Relaxed structures from a DFT study of these cases:
- an O vacancy with added 2 H near the interface of amorphous Al2O3 on amorphous InGaZn4O7
- an O vacancy near the interface of amorphous Al2O3 on amorphous InGaZn4O7

They can include metastable forms and reference structures, such as a clean host or a free molecule. Learned potentials proposed many of the starting structures, and made any amorphous part.

A periodic cell (Al52Ga11H2In11O154Zn44, charge +2), relaxed in r2SCAN:
274
Lattice="11 0 0 0 11 0 0 0 25.5228" pbc="T T T"
O 2.173 0.296 0.01
Al 3.615 1.328 0.051
Zn 3.54 4.344 0.064
Zn 0.549 1.299 0.224
O 5.489 3.841 0.173
O 8.564 7.742 0.193
Al 10.683 4.542 0.365
Zn 2.255 6.942 0.379
Zn 5.089 8.633 0.418
Ga 6.635 0.489 0.519
Zn 10.517 7.877 0.458
O 6.998 9.718 0.593
In 7.572 5.815 0.687
O 3.2 8.817 0.791
Zn 8.6 2.319 1.396
O 2.987 5.575 1.446
O 6.017 7.196 1.453
O 3.936 1.888 1.696
O 10.405 1.572 1.835
O 6.862 1.381 2.109
O 7.749 3.993 2.07
O 0.867 7.605 2.092
In 7.744 8.456 2.147
O 10.844 4.463 2.155
In 5.688 3.205 2.272
Zn 4.449 6.524 2.378
Zn 1.339 5.698 2.573
O 8.704 6.61 2.578
Zn 2.355 8.905 2.62
Zn 10.687 10.908 2.772
Ga 3.044 0.977 3.043
O 9.539 9.371 2.979
O 1.662 10.7 3.022
Zn 0.322 2.778 3.184
O 4.877 4.895 3.325
Zn 10.492 7.697 3.527
In 8.941 4.828 3.64
O 3.799 7.93 3.612
O 6.961 9.62 3.666
Zn 6.323 0.643 3.838
O 2.156 2.448 3.819
O 4.402 10.999 3.801
O 5.459 2.525 4.387
O 1.946 5.501 4.44
Zn 5.242 9.021 4.414
Ga 8.659 10.059 4.617
O 10.202 3.404 4.726
In 3.425 3.882 4.654
O 10.297 0.212 4.783
Zn 5.747 5.809 4.812
O 0.954 8.441 4.837
O 9.951 6.372 5.049
Zn 2.618 7.322 5.066
Zn 1.083 10.404 5.081
O 7.681 0.498 5.347
O 7.566 5.058 5.268
O 6.378 7.438 5.547
Zn 4.318 0.626 5.658
In 0.372 4.888 5.743
Zn 9.442 1.636 5.893
Ga 8.153 6.916 5.9
O 8.933 8.718 5.861
O 2.45 0.31 6.133
O 4.646 4.721 6.08
In 6.452 3.312 6.152
O 5.041 9.821 6.196
O 1.827 3.639 6.644
In 10.802 8.051 6.583
O 3.282 7.765 6.818
Zn 6.638 10.864 6.88
O 5.415 1.536 7.02
Zn 1.513 1.713 6.955
O 8.224 2.558 7.123
Zn 5.347 8.183 7.179
Zn 2.89 9.675 7.314
O 0.594 6.241 7.419
O 10.72 1.549 7.583
O 0.858 9.497 7.575
O 8.725 6.929 7.735
Zn 4.684 5.197 7.954
O 6.256 4.119 8.198
Zn 2.344 6.899 8.231
O 6.774 9.75 8.437
Zn 4.24 1.295 8.533
Zn 9.725 2.967 8.511
Ga 1.965 3.913 8.49
O 5.609 6.84 8.512
Zn 0.07 10.908 8.601
Zn 7.019 2.415 8.719
Zn 7.306 5.71 8.799
O 2.567 2.204 8.881
Zn 10.252 5.83 8.895
O 3.859 10.408 8.867
O 3.112 5.193 9.103
In 8.353 8.594 9.069
O 8.809 4.585 9.337
O 0.391 4.074 9.407
O 9.525 10.223 9.673
O 5.703 1.531 9.891
O 2.444 7.756 9.91
Zn 5.708 10.374 10.036
O 8.588 2.171 10.055
O 10.472 7.235 10.222
O 1.112 0.073 10.286
Zn 5.557 7.406 10.347
O 7.543 7.212 10.407
In 2.812 9.736 10.571
Ga 8.554 0.483 10.716
In 2.123 1.825 10.931
Ga 8.397 3.83 11.062
Zn 3.444 5.218 11.134
Ga 1.092 7.347 11.05
O 4.754 8.988 11.183
Ga 5.427 2.66 11.295
O 6.593 4.092 11.348
Zn 0.305 4.487 11.345
O 7.167 10.519 11.344
Zn 10.775 10.049 11.399
O 3.711 3.308 11.553
O 3.51 0.446 11.684
Zn 9.005 7.083 11.677
O 9.527 5.101 11.88
O 4.896 6.266 11.871
O 1.635 5.803 12.033
O 0.675 2.74 12.141
O 1.263 8.891 12.059
O 9.639 0.45 12.246
O 9.515 8.732 12.598
Zn 4.395 7.989 12.738
O 8.436 2.777 12.833
Zn 6.431 5.51 12.761
Zn 8.092 9.958 12.935
O 5.696 1.755 13.033
Ga 10.135 2.087 13.093
Al 4.215 0.721 13.227
O 7.85 6.482 13.719
Zn 0.114 8.649 13.685
Zn 9.488 5.394 13.833
Al 1.822 5.993 13.937
O 3.021 7.31 13.92
Zn 4.296 3.365 13.973
Ga 7.111 2.56 14.06
Zn 1.579 2.664 14.097
O 3.239 1.708 14.224
O 2.677 4.415 14.228
O 0.122 6.737 14.192
O 4.282 10.208 14.231
O 6.157 4.178 14.325
O 0.152 1.301 14.371
O 10.438 3.825 14.37
O 5.59 7.994 14.592
O 7.178 10.244 14.619
H 0.868 9.695 14.698
H 3.46 10.287 14.74
Al 7.415 7.405 15.202
Al 4.067 7.302 15.293
Al 5.659 9.693 15.378
Al 0.193 0.048 15.501
O 7.676 1.768 15.658
O 1.695 5.921 15.911
Al 7.991 0.065 15.955
Al 0.096 6.715 16.019
O 9.028 7.761 15.956
O 9.622 10.411 15.966
Al 10.707 3.751 16.087
Al 2.81 4.428 16.134
Al 5.925 4.673 16.103
O 4.29 5.72 16.055
O 1.443 3.187 16.227
O 4.606 3.27 16.162
O 6.736 6.301 16.375
O 5.307 0.06 16.594
O 10.083 5.385 16.621
O 3.471 8.156 16.692
O 6.526 8.838 16.766
O 0.995 0.416 16.924
O 7.45 4.058 16.944
O 0.424 8.253 16.933
Al 9.766 8.955 16.99
Al 4.83 1.761 17.087
O 9.838 2.754 17.194
Al 1.606 1.909 17.487
Al 7.967 2.404 17.504
Al 8.552 5.296 17.592
O 7.716 0.048 17.732
Al 3.561 6.327 17.724
Al 2.039 8.587 17.734
O 3.285 1.476 17.907
O 3.022 4.636 17.938
Al 6.447 7.399 17.942
Al 6.111 10.215 18.071
O 6.159 2.291 18.177
O 5.088 6.404 18.572
O 7.81 6.525 18.645
O 2.352 7.139 18.659
O 9.468 9.382 18.676
O 2.273 9.957 18.784
O 1.086 2.839 18.894
O 8.785 1.858 19.107
Al 10.206 3 19.108
O 9.198 4.502 19.108
O 5.918 8.753 19.107
Al 3.347 0.29 19.245
Al 8.954 0.103 19.279
O 5.109 0.108 19.359
Al 2.488 4.079 19.537
Al 5.767 3.014 19.728
O 3.954 3.033 20.097
O 6.5 4.59 20.111
O 1.125 5.221 20.074
Al 9.985 8.445 20.084
O 10.673 0.204 20.24
Al 8.231 5.536 20.208
Al 5.233 5.808 20.239
O 0.709 8.365 20.159
Al 1.956 6.92 20.374
Al 1.183 10.08 20.407
O 9.385 6.911 20.51
Al 5.005 8.566 20.626
O 7.736 10.737 20.55
O 3.564 5.506 20.659
O 2.438 0.353 20.765
Al 6.103 0.292 20.945
O 10.544 2.97 20.939
O 3.274 8.274 20.995
O 5.921 2.024 21.169
O 5.859 7.106 21.25
Al 0.546 4.32 21.449
O 9.495 9.135 21.647
Al 10.744 1.371 21.677
O 5.272 9.916 21.688
Al 4.272 2.587 21.861
O 2.175 3.715 22.039
O 8.356 5.506 22.064
O 1.804 6.585 22.161
Al 9.019 7.255 22.225
Al 8.396 10.43 22.235
O 0.93 10.033 22.349
O 9.216 1.081 22.501
Al 3.263 5.286 22.536
Al 2.341 0.271 22.572
O 3.959 1.09 22.748
O 4.717 4.053 22.809
Al 2.951 8.024 22.778
O 1.065 1.568 22.933
O 6.819 0.279 22.969
O 10.765 4.765 22.984
O 7.624 7.904 23.041
Al 5.963 7.187 23.146
O 4.192 6.787 23.182
O 10.426 7.461 23.305
O 7.539 3.338 23.411
Al 8.94 4.535 23.379
Al 10.613 9.277 23.398
Al 5.044 10.511 23.414
Al 7.89 1.618 23.544
O 3.233 9.809 23.5
Al 0.799 6.314 23.689
Al 1.635 3.213 23.779
O 8.96 9.922 23.902
Al 6.029 4.179 24.023
O 2.257 5.042 24.099
O 5.738 8.835 24.123
O 6.527 5.842 24.246
O 1.917 7.832 24.244
Al 7.702 8.868 24.581
O 3.034 2.697 24.726
Al 2.11 9.548 25.032
O 5.039 0.385 25.09
O 0.398 3.123 25.12
O 0.29 9.523 25.102
O 9.067 4.69 25.156
O 8.016 1.436 25.269
O 0.336 6.112 25.454

A periodic cell (Al52Ga11H2In11O154Zn44, charge +2), relaxed in r2SCAN:
274
Lattice="11 0 0 0 11 0 0 0 25.5228" pbc="T T T"
O 2.194 0.328 0.004
Al 3.64 1.351 0.049
Zn 3.554 4.361 0.083
Zn 0.574 1.337 0.236
O 5.494 3.837 0.185
O 8.596 7.769 0.201
Al 10.686 4.572 0.351
Zn 2.265 6.952 0.369
Zn 5.109 8.64 0.402
Ga 6.649 0.496 0.521
Zn 10.53 7.897 0.537
O 7.028 9.73 0.572
In 7.585 5.827 0.7
O 3.223 8.831 0.795
Zn 8.61 2.318 1.407
O 2.991 5.594 1.447
O 6.019 7.208 1.444
O 3.948 1.889 1.698
O 10.416 1.569 1.83
O 6.875 1.37 2.117
O 7.753 3.984 2.068
O 10.849 4.469 2.141
O 0.878 7.605 2.11
In 7.749 8.463 2.141
In 5.699 3.198 2.286
Zn 4.464 6.522 2.384
Zn 1.349 5.693 2.576
O 8.681 6.596 2.567
Zn 2.373 8.901 2.627
Zn 10.683 10.9 2.767
Ga 3.045 0.967 3.034
O 9.546 9.352 2.981
O 1.66 10.69 3.01
Zn 0.324 2.78 3.176
O 4.867 4.884 3.326
Zn 10.501 7.688 3.548
In 8.934 4.817 3.639
O 3.799 7.916 3.616
O 6.965 9.612 3.667
Zn 6.322 0.635 3.846
O 2.155 2.437 3.803
O 4.401 10.986 3.789
O 5.476 2.512 4.382
O 1.942 5.482 4.439
Zn 5.253 8.992 4.415
Ga 8.659 10.037 4.629
O 10.191 3.385 4.712
In 3.417 3.861 4.665
O 10.287 0.191 4.778
Zn 5.739 5.78 4.822
O 0.948 8.417 4.848
O 9.942 6.349 5.03
Zn 2.616 7.3 5.067
Zn 1.07 10.376 5.07
O 7.56 5.03 5.27
O 7.677 0.472 5.361
O 6.373 7.418 5.536
Zn 4.293 0.586 5.65
In 0.364 4.858 5.735
Zn 9.429 1.608 5.904
Ga 8.143 6.88 5.891
O 8.927 8.69 5.874
O 2.433 0.265 6.125
O 4.646 4.688 6.085
In 6.444 3.278 6.168
O 5.02 9.789 6.187
O 1.818 3.597 6.618
In 10.797 8.014 6.596
O 3.272 7.724 6.822
Zn 6.611 10.842 6.879
O 5.388 1.504 7.001
Zn 1.5 1.668 6.954
O 8.213 2.527 7.145
Zn 5.331 8.156 7.182
Zn 2.877 9.635 7.316
O 0.577 6.195 7.406
O 10.7 1.504 7.572
O 0.859 9.447 7.586
O 8.709 6.861 7.719
Zn 4.67 5.163 7.962
O 6.239 4.08 8.217
Zn 2.33 6.845 8.228
O 6.715 9.706 8.42
Zn 4.242 1.246 8.53
Zn 9.723 2.91 8.54
Ga 1.95 3.859 8.472
O 5.6 6.804 8.502
Zn 0.051 10.864 8.586
O 2.544 2.136 8.826
Zn 7.029 2.399 8.753
Zn 7.295 5.658 8.816
Zn 10.236 5.767 8.89
O 3.834 10.361 8.879
In 8.289 8.534 9.008
O 3.093 5.13 9.088
O 0.367 4.014 9.377
O 8.788 4.521 9.371
O 9.476 10.151 9.599
O 5.705 1.486 9.884
O 2.459 7.652 9.919
Zn 5.641 10.302 10.05
O 8.584 2.105 10.109
O 10.49 7.189 10.18
O 1.067 0.004 10.274
Zn 5.527 7.35 10.348
O 7.523 7.155 10.377
In 2.77 9.658 10.572
Ga 8.483 0.369 10.653
In 2.122 1.742 10.877
Ga 8.399 3.784 11.113
Zn 3.398 5.157 11.144
Ga 1.093 7.255 11.063
O 4.706 8.904 11.203
Ga 5.39 2.608 11.291
Zn 0.249 4.406 11.34
Zn 10.723 9.877 11.325
O 7.124 10.403 11.323
O 6.604 3.997 11.441
O 3.666 3.24 11.472
Zn 9.018 7.072 11.605
O 3.51 0.387 11.658
O 4.884 6.18 11.845
O 9.497 5.099 11.889
O 0.626 2.626 12.044
O 1.574 5.691 12.024
O 1.273 8.826 12.004
O 9.568 0.282 12.18
O 9.536 8.665 12.568
Zn 4.237 7.859 12.704
Zn 6.431 5.511 12.787
Ga 10.159 1.824 12.915
Zn 8.044 9.806 12.927
O 5.683 1.698 13.015
O 8.574 2.79 12.959
Al 4.173 0.673 13.221
Zn 0.201 8.817 13.746
Zn 9.579 5.61 13.794
O 7.82 6.507 13.758
O 2.902 7.155 13.886
Ga 7.099 2.533 14.009
Zn 1.574 2.715 14.02
Zn 4.316 3.319 14.031
Al 1.62 5.808 13.971
O 3.211 1.71 14.177
O 0.111 6.905 14.239
O 4.151 10.145 14.211
O 6.157 4.155 14.327
O 0.074 4.373 14.254
O 2.753 4.398 14.295
O 0.093 1.458 14.4
O 5.477 7.895 14.622
H 3.246 10.12 14.572
O 7.032 10.077 14.587
H 0.831 9.848 14.705
Al 7.385 7.479 15.216
Al 3.928 7.221 15.259
Al 5.473 9.584 15.378
O 7.384 1.676 15.639
Al 10.806 3.926 15.931
Al 10.527 1.049 15.973
O 1.677 5.914 15.988
Al 0.105 6.79 16.033
O 8.979 7.941 15.955
O 9.441 10.656 15.954
Al 7.704 10.965 15.961
Al 5.925 4.679 16.088
O 4.315 5.722 16.113
O 4.588 3.274 16.192
Al 2.84 4.42 16.181
O 1.446 3.221 16.312
O 9.722 2.622 16.436
O 6.854 6.285 16.419
O 5.265 0.029 16.586
O 10.016 5.441 16.562
O 3.446 8.175 16.652
O 6.431 8.826 16.777
O 7.438 4.041 16.91
Al 9.85 9.162 16.856
O 0.423 8.3 16.954
Al 4.824 1.749 17.08
O 0.63 0.66 17.199
Al 7.934 2.387 17.334
Al 8.453 5.38 17.494
Al 1.6 2 17.604
Al 2.035 8.62 17.706
O 7.622 0.052 17.767
Al 3.562 6.351 17.753
O 3.263 1.48 17.912
O 3.042 4.66 18
Al 6.454 7.43 17.971
Al 6.055 10.211 18.092
O 6.161 2.283 18.171
O 5.092 6.453 18.597
O 9.53 9.471 18.599
O 7.814 6.559 18.683
O 2.369 7.201 18.679
O 2.227 10.007 18.743
O 9.033 1.891 18.764
O 1.051 2.949 18.98
O 9.202 4.496 19.002
Al 8.99 0.15 19.199
Al 3.322 0.293 19.25
O 5.957 8.776 19.155
Al 10.254 3.091 19.29
O 5.074 0.117 19.369
Al 2.522 4.178 19.631
Al 5.753 3.037 19.698
Al 9.96 8.436 19.975
O 3.948 3.042 20.119
O 6.512 4.598 20.077
O 1.113 5.305 20.103
Al 8.28 5.542 20.166
Al 5.26 5.824 20.25
O 0.688 8.432 20.177
O 10.657 0.298 20.281
Al 1.92 7.013 20.385
Al 1.118 10.149 20.398
O 9.507 6.857 20.469
O 7.779 10.933 20.507
O 3.59 5.51 20.678
Al 5.019 8.578 20.651
O 2.42 0.356 20.771
Al 6.116 0.329 20.925
O 3.285 8.305 21.012
O 10.496 3.057 21.058
O 5.945 2.06 21.15
O 5.865 7.118 21.275
Al 0.536 4.436 21.5
O 9.337 9.113 21.489
Al 10.768 1.413 21.74
O 5.315 9.94 21.683
Al 4.328 2.599 21.863
O 2.143 3.787 22.042
O 8.351 5.537 22.015
O 1.818 6.626 22.174
Al 9.039 7.32 22.16
Al 8.433 10.491 22.176
O 0.873 10.103 22.378
O 9.241 1.127 22.538
Al 2.353 0.291 22.578
Al 3.271 5.318 22.554
O 3.982 1.103 22.731
O 4.72 4.068 22.821
Al 2.971 8.048 22.794
O 1.109 1.613 22.948
O 6.846 0.308 22.955
O 10.74 4.874 23.014
O 7.655 7.862 23.08
O 4.204 6.809 23.207
Al 5.985 7.192 23.161
O 10.443 7.544 23.261
O 7.538 3.367 23.412
Al 8.907 4.607 23.375
Al 5.075 10.531 23.405
Al 10.659 9.318 23.492
O 3.238 9.835 23.494
Al 7.899 1.649 23.554
Al 0.784 6.376 23.693
Al 1.665 3.25 23.789
O 8.991 9.931 23.841
Al 6.027 4.184 24.042
O 2.268 5.077 24.117
O 5.755 8.857 24.107
O 6.536 5.84 24.261
O 1.914 7.878 24.251
Al 7.742 8.879 24.565
O 3.062 2.721 24.723
O 5.059 0.404 25.079
O 0.414 3.155 25.111
Al 2.134 9.578 25.058
O 9.066 4.717 25.154
O 0.309 9.554 25.176
O 8.025 1.451 25.274
O 0.333 6.154 25.453

A periodic cell (Al52Ga11H2In11O154Zn44, charge +2), relaxed in r2SCAN:
274
Lattice="11 0 0 0 11 0 0 0 25.5228" pbc="T T T"
Al 3.615 1.329 0.052
Zn 3.535 4.338 0.064
Zn 0.554 1.302 0.246
O 5.484 3.826 0.172
O 8.571 7.742 0.193
Al 10.691 4.533 0.359
Zn 2.249 6.96 0.401
Zn 5.093 8.634 0.419
Ga 6.637 0.491 0.52
Zn 10.52 7.868 0.46
O 7.003 9.72 0.586
In 7.584 5.815 0.691
O 3.204 8.826 0.794
Zn 8.597 2.321 1.404
O 2.987 5.574 1.439
O 6.021 7.196 1.451
O 3.923 1.889 1.697
O 10.401 1.573 1.84
O 6.854 1.388 2.107
O 7.741 3.996 2.07
O 10.843 4.459 2.148
O 0.872 7.603 2.079
In 7.743 8.459 2.147
In 5.675 3.208 2.277
Zn 4.447 6.527 2.375
Zn 1.338 5.691 2.569
O 8.709 6.612 2.571
Zn 2.348 8.92 2.63
Zn 10.696 10.911 2.791
O 9.534 9.377 2.974
O 1.657 10.707 3.026
Ga 3.033 0.982 3.055
Zn 0.315 2.78 3.189
O 4.868 4.899 3.326
Zn 10.488 7.702 3.514
In 8.93 4.834 3.643
O 3.797 7.935 3.603
O 6.954 9.626 3.659
O 4.401 0.004 3.796
Zn 6.316 0.647 3.834
O 2.15 2.463 3.813
O 5.44 2.53 4.395
O 1.936 5.511 4.434
Zn 5.23 9.036 4.413
Ga 8.648 10.069 4.612
O 10.189 3.413 4.723
In 3.412 3.892 4.663
O 10.279 0.221 4.785
Zn 5.727 5.823 4.811
O 0.938 8.44 4.812
O 9.937 6.377 5.045
Zn 2.604 7.335 5.051
Zn 1.043 10.401 5.16
O 7.67 0.511 5.338
O 7.55 5.072 5.263
O 6.358 7.45 5.545
Zn 4.325 0.656 5.653
In 0.362 4.898 5.739
Zn 9.425 1.652 5.892
Ga 8.132 6.926 5.894
O 8.911 8.724 5.851
O 2.457 0.36 6.113
O 4.633 4.739 6.083
In 6.44 3.33 6.157
O 5.04 9.844 6.193
O 1.827 3.673 6.642
In 10.781 8.046 6.562
O 3.262 7.803 6.797
Zn 6.633 10.89 6.879
O 5.416 1.56 7.032
Zn 1.513 1.743 6.962
O 8.198 2.565 7.128
Zn 5.323 8.204 7.176
Zn 2.882 9.714 7.298
O 0.582 6.257 7.411
O 0.813 9.59 7.433
O 10.707 1.59 7.564
O 8.712 6.94 7.726
Zn 4.667 5.213 7.96
O 6.237 4.137 8.202
Zn 2.349 6.905 8.204
O 6.762 9.795 8.443
Zn 4.225 1.331 8.532
Zn 9.692 2.988 8.504
Ga 1.955 3.951 8.493
O 5.586 6.865 8.509
Zn 0.043 10.935 8.565
Zn 6.975 2.43 8.735
Zn 7.279 5.734 8.801
O 3.818 10.459 8.846
O 2.546 2.235 8.86
Zn 10.228 5.836 8.883
O 3.102 5.227 9.117
In 8.319 8.606 9.05
O 8.774 4.601 9.337
O 0.37 4.094 9.394
O 9.505 10.231 9.641
O 2.396 7.826 9.841
O 5.661 1.55 9.926
O 8.56 2.187 10.046
Zn 5.696 10.409 10.04
O 1.088 0.092 10.24
O 10.467 7.217 10.224
O 7.521 7.224 10.39
Zn 5.518 7.406 10.364
In 2.802 9.775 10.563
Ga 8.547 0.494 10.697
In 2.099 1.84 10.903
Ga 1.104 7.354 11.016
Ga 8.338 3.842 11.056
O 4.737 9.023 11.101
Zn 3.488 5.256 11.183
Zn 0.293 4.521 11.325
Zn 10.766 10.044 11.347
Ga 5.362 2.655 11.352
O 6.539 4.095 11.383
O 7.15 10.574 11.364
O 3.65 3.326 11.532
Zn 8.98 7.063 11.655
O 3.419 0.473 11.758
O 9.504 5.082 11.872
O 4.881 6.371 11.93
O 1.646 5.819 12.019
O 1.249 8.898 12.029
O 0.664 2.768 12.128
O 9.657 0.456 12.207
O 9.491 8.734 12.537
O 8.393 2.75 12.82
Zn 6.39 5.555 12.8
Zn 4.457 8.28 12.833
Zn 8.077 9.964 12.913
Ga 10.106 2.106 13.039
O 5.56 1.817 13.137
Al 4.124 0.584 13.342
Zn 0.074 8.586 13.603
O 7.885 6.5 13.722
Zn 9.482 5.393 13.821
Al 1.875 6.017 13.907
O 3.064 7.327 13.916
Zn 1.571 2.709 14.024
O 4.547 10.061 14.021
Ga 7.098 2.557 14.079
Zn 4.301 3.243 14.077
O 2.727 4.405 14.218
O 0.148 6.722 14.174
O 0.101 1.341 14.339
O 6.208 4.199 14.346
O 3.13 1.563 14.399
O 10.438 3.834 14.351
O 5.685 7.903 14.639
H 0.833 9.627 14.608
O 7.37 10.11 14.703
Al 7.456 7.436 15.207
Al 4.116 7.307 15.279
Al 5.7 9.7 15.299
Al 0.245 10.993 15.315
H 2.286 0.729 15.733
O 7.709 1.731 15.661
O 1.727 5.94 15.893
O 9.088 7.829 15.941
Al 8.095 0.047 15.993
Al 0.118 6.721 15.994
Al 10.7 3.769 16.066
Al 2.831 4.479 16.119
Al 5.977 4.677 16.097
O 4.359 5.716 16.056
O 1.455 3.248 16.209
O 4.656 3.247 16.158
O 9.799 10.521 16.157
O 1.547 0.513 16.386
O 6.912 6.266 16.425
O 5.343 0.06 16.561
O 10.076 5.403 16.597
O 3.518 8.09 16.728
O 6.498 8.811 16.783
O 7.478 4.021 16.939
O 0.481 8.255 16.924
Al 9.835 8.956 17.027
Al 4.896 1.74 17.084
O 9.907 2.7 17.169
Al 1.714 2.017 17.453
Al 8.003 2.398 17.498
Al 8.501 5.35 17.541
Al 3.612 6.348 17.722
Al 2.086 8.565 17.73
O 7.741 10.986 17.747
O 3.339 1.508 17.919
O 3.048 4.645 17.932
Al 6.483 7.41 17.972
Al 6.11 10.179 18.036
O 6.205 2.263 18.188
O 5.139 6.381 18.572
O 7.847 6.555 18.701
O 2.401 7.143 18.683
O 9.505 9.354 18.705
O 2.182 10.034 18.682
O 1.103 2.791 18.882
O 9.204 4.49 19.047
O 8.815 1.837 19.082
Al 10.224 2.996 19.083
O 5.938 8.748 19.132
Al 3.347 0.281 19.228
O 5.104 0.081 19.333
Al 8.951 0.079 19.283
Al 2.563 4.122 19.571
Al 5.807 3 19.728
O 3.993 3.031 20.098
O 6.538 4.571 20.11
O 1.154 5.217 20.056
Al 10.012 8.4 20.098
O 10.679 0.212 20.232
Al 8.285 5.511 20.2
Al 5.278 5.793 20.243
O 0.74 8.37 20.16
Al 1.973 6.928 20.381
Al 1.163 10.089 20.413
O 9.486 6.845 20.54
Al 5.026 8.55 20.642
O 7.743 10.73 20.555
O 3.598 5.493 20.65
O 2.461 0.306 20.754
Al 6.104 0.27 20.917
O 10.55 2.982 20.915
O 3.292 8.271 20.996
O 5.945 1.999 21.164
O 5.876 7.093 21.263
Al 0.557 4.327 21.434
O 9.489 9.111 21.634
Al 10.743 1.385 21.666
O 5.284 9.911 21.689
Al 4.307 2.575 21.86
O 2.187 3.721 22.017
O 8.353 5.493 22.064
O 1.821 6.577 22.157
Al 9.036 7.235 22.235
Al 8.404 10.42 22.235
O 0.924 10.037 22.348
O 9.223 1.079 22.494
Al 3.279 5.276 22.537
Al 2.35 0.264 22.567
O 3.97 1.082 22.734
O 4.736 4.045 22.805
Al 2.969 8.018 22.783
O 1.079 1.574 22.9
O 6.834 0.262 22.985
O 10.772 4.759 22.972
O 7.639 7.888 23.05
O 4.205 6.774 23.181
Al 5.978 7.174 23.156
O 10.443 7.456 23.309
O 7.545 3.326 23.413
Al 8.945 4.524 23.378
Al 10.626 9.27 23.409
Al 5.059 10.508 23.414
Al 7.899 1.606 23.549
O 3.24 9.805 23.494
Al 0.816 6.306 23.691
Al 1.643 3.208 23.765
O 8.975 9.915 23.896
Al 6.037 4.167 24.032
O 2.264 5.03 24.088
O 5.744 8.825 24.121
O 1.932 7.824 24.244
O 6.536 5.829 24.256
Al 7.71 8.867 24.581
O 3.044 2.692 24.709
Al 2.118 9.547 25.032
O 5.04 0.383 25.089
O 0.406 3.115 25.108
O 0.301 9.511 25.105
O 9.074 4.685 25.153
O 8.026 1.431 25.275
O 0.345 6.103 25.449
O 2.171 0.3 25.513
